Relaxed surfaces of BaRhSb2 (Cmcm)

Miller indices refer to the conventional cell with roughly a = 4.8 Å, b = 18.3 Å, c = 4.8 Å. A slab's termination, or an adsorbate's site, needn't be the most stable one. Unless it was free, the lattice is the bulk crystal's, which may come from another functional.

A (010) slab with Ba2Sb2 beyond the crystal's formula (Ba4Rh2Sb6), relaxed in PBEsol:
12
Lattice="4.8047 0 0 0 4.7911 0 0 0 28.9397" pbc="T T F"
Ba 1.201 0 8.211
Sb 3.604 2.396 8.904
Sb 1.201 2.396 10.773
Ba 3.604 0 11.84
Rh 1.201 2.396 13.348
Sb 1.201 0 14.46
Sb 3.604 2.396 14.479
Rh 3.604 0 15.591
Ba 1.201 2.396 17.1
Sb 3.604 0 18.167
Sb 1.201 0 20.035
Ba 3.604 2.396 20.729

A (010) slab with Ba4Sb6 beyond the crystal's formula (Ba8Rh4Sb14), relaxed in PBEsol:
26
Lattice="4.7911 0 0 0 9.6094 0 0 0 34.171" pbc="T T F"
Sb 0 1.199 9.152
Ba 2.396 3.452 10.57
Ba 2.396 8.557 10.582
Sb 0 5.998 11.502
Sb 0 1.206 11.904
Sb 0 3.74 13.345
Sb 0 8.264 13.345
Ba 2.396 1.203 14.512
Ba 2.396 6.005 14.471
Rh 0 3.607 15.934
Rh 0 8.399 15.929
Sb 0 1.197 17.072
Sb 2.396 3.608 17.099
Sb 0 6.005 17.094
Sb 2.396 8.409 17.077
Rh 2.396 1.198 18.237
Rh 2.396 6.015 18.242
Ba 0 3.602 19.659
Ba 0 8.409 19.7
Sb 2.396 1.064 20.826
Sb 2.396 6.15 20.826
Sb 2.396 3.599 22.267
Sb 2.396 8.416 22.669
Ba 0 1.353 23.601
Ba 0 5.857 23.589
Sb 2.396 3.606 25.019

A (010) slab with Ba2Sb4 beyond the crystal's formula (Ba8Rh6Sb16), relaxed in PBEsol:
30
Lattice="6.7852 0 0 -0.0192 6.7852 0 0 0 32.4473" pbc="T T F"
Sb 0.831 5.937 7.914
Ba 0.839 2.545 8.965
Ba 4.223 5.939 8.965
Sb 4.233 2.545 9.776
Rh 0.83 5.938 10.502
Sb 2.473 0.785 11.686
Sb 6.005 0.778 11.674
Sb 2.457 4.316 11.677
Sb 5.988 4.31 11.686
Rh 0.839 2.549 12.736
Rh 4.22 5.939 12.736
Ba 4.238 2.54 14.264
Ba 0.82 5.948 14.411
Sb 0.863 2.57 15.353
Sb 4.198 5.915 15.353
Sb 2.568 0.87 17.094
Sb 5.903 4.215 17.094
Ba 5.946 0.837 18.036
Ba 2.528 4.245 18.184
Rh 2.546 0.846 19.711
Rh 5.927 4.237 19.711
Sb 0.778 2.475 20.761
Sb 4.309 2.47 20.77
Sb 0.761 6.007 20.773
Sb 4.293 6 20.761
Rh 5.936 0.847 21.946
Sb 2.533 4.241 22.671
Ba 2.543 0.847 23.483
Ba 5.927 4.24 23.483
Sb 5.935 0.848 24.533

A (010) slab with Ba2Sb2 beyond the crystal's formula (Ba8Rh6Sb14), relaxed in PBEsol:
28
Lattice="4.7911 0 0 0 9.6094 0 0 0 32.4473" pbc="T T F"
Sb 0 3.598 8.037
Ba 2.396 1.407 9.081
Ba 2.396 5.786 9.076
Rh 0 3.595 10.653
Sb 2.396 8.402 11.464
Sb 0 1.162 11.624
Sb 0 6.034 11.615
Sb 2.396 3.599 11.792
Rh 2.396 1.119 12.764
Rh 2.396 6.076 12.759
Ba 0 3.598 14.321
Ba 0 8.406 14.273
Sb 2.396 6.016 15.349
Sb 2.396 1.188 15.366
Sb 2.396 3.617 17.082
Sb 2.396 8.398 17.098
Ba 0 1.206 18.126
Ba 0 6.008 18.174
Rh 2.396 3.686 19.683
Rh 2.396 8.338 19.688
Sb 2.396 1.206 20.655
Sb 0 3.642 20.823
Sb 0 8.38 20.833
Sb 2.396 6.012 20.983
Rh 0 1.209 21.795
Ba 2.396 3.397 23.367
Ba 2.396 8.628 23.371
Sb 0 1.207 24.411

A (010) slab with Ba2Sb2 beyond the crystal's formula (Ba6Rh4Sb10), relaxed in PBEsol:
20
Lattice="6.7852 0 0 -0.0192 6.7852 0 0 0 28.9397" pbc="T T F"
Ba 4.234 2.544 8.36
Sb 0.841 2.544 9.076
Sb 2.571 0.878 10.724
Sb 5.896 4.211 10.724
Ba 5.955 0.828 11.849
Ba 2.512 4.26 11.849
Rh 2.521 0.83 13.315
Rh 5.946 4.259 13.315
Sb 0.841 2.544 14.438
Sb 4.234 2.544 14.453
Sb 0.831 5.937 14.501
Sb 4.224 5.937 14.486
Rh 5.955 0.866 15.624
Rh 2.512 4.223 15.624
Ba 2.522 0.868 17.091
Ba 5.945 4.221 17.091
Sb 5.906 0.818 18.216
Sb 2.562 4.271 18.216
Sb 0.831 5.937 19.863
Ba 4.224 5.937 20.58

A (010) slab with BaRh beyond the crystal's formula (Ba8Rh8Sb14), relaxed in PBEsol:
30
Lattice="4.7911 0 0 0 9.6094 0 0 0 32.4473" pbc="T T F"
Sb 0 3.604 8.008
Ba 2.396 1.316 9.019
Ba 2.396 5.889 9.02
Rh 0 3.601 10.598
Rh 0 8.406 10.556
Sb 0 1.187 11.632
Sb 0 6.016 11.637
Sb 2.396 8.405 11.563
Sb 2.396 3.604 11.705
Rh 2.396 1.168 12.771
Rh 2.396 6.036 12.779
Ba 0 3.605 14.303
Ba 0 8.406 14.261
Sb 2.396 1.201 15.364
Sb 2.396 6.005 15.37
Sb 2.396 3.604 17.084
Sb 2.396 8.409 17.077
Ba 0 1.2 18.145
Ba 0 6.008 18.186
Rh 2.396 3.636 19.676
Rh 2.396 8.378 19.668
Sb 2.396 1.2 20.743
Sb 0 3.618 20.815
Sb 0 8.398 20.811
Sb 2.396 6.009 20.884
Rh 0 1.203 21.849
Rh 0 6.008 21.891
Ba 2.396 3.489 23.428
Ba 2.396 8.525 23.427
Sb 0 1.201 24.439
